Relaxed point defects in Mn6Co5Ga (Cmmm)

Each is one defect in a periodic cell, named by the atoms that it adds and removes. Nearby atoms may have rearranged, and its site needn't be the most stable one. Unless it was free, the lattice is the bulk crystal's, which may come from another functional.

One interstitial H atom (Co20Ga4HMn24, net moment 109 μB), relaxed in r2SCAN with the lattice free:
49
Lattice="6.1661 6.1748 0 8.2084 0.013 5.858 8.2084 0.013 -5.858" pbc="T T T"
Mn 14.389 6.187 -4.484
Mn 10.271 2.147 -4.424
Mn 12.326 4.057 -4.424
Ga 6.165 0.011 -2.925
Ga 10.282 0.022 -2.926
Co 8.223 2.037 -2.925
Co 12.322 2.044 -2.926
Co 10.273 4.159 -2.925
Co 14.379 4.16 -2.925
Mn 4.107 0.009 -1.367
Mn 8.223 0.013 -1.367
Mn 6.171 2.141 -1.427
Mn 10.271 2.147 -1.424
Mn 14.366 2.143 -1.417
Mn 8.225 4.049 -1.424
Mn 12.325 4.056 -1.427
Mn 16.412 4.089 -1.394
Mn 12.328 0.037 -1.347
Co 2.061 0.004 0.004
Co 6.165 0.011 -0.013
Co 10.269 0.017 0.004
Co 14.373 0.024 0.018
Co 8.219 2.048 0.001
Co 4.115 2.052 -0.002
Co 12.323 2.065 0.009
Co 16.427 2.061 0.008
Co 6.173 4.131 0.009
Co 10.277 4.148 0.001
Co 14.381 4.144 -0.002
Co 18.486 4.161 0.008
Mn 4.119 0.026 1.349
Mn 14.377 6.17 1.349
Mn 12.316 0.023 1.374
Mn 6.158 2.131 1.42
Mn 10.284 2.13 1.411
Mn 14.378 2.153 1.434
Mn 8.212 4.067 1.411
Mn 12.339 4.066 1.42
Mn 16.433 4.063 1.434
Ga 6.165 0.011 2.927
Co 8.158 1.961 2.919
Co 12.325 2.05 2.933
Co 10.338 4.236 2.919
Co 14.382 4.165 2.932
Ga 16.423 6.187 2.932
H 9.248 3.098 3.28
Mn 12.339 4.066 4.44
Mn 10.293 2.121 4.464
Mn 14.377 6.172 4.511
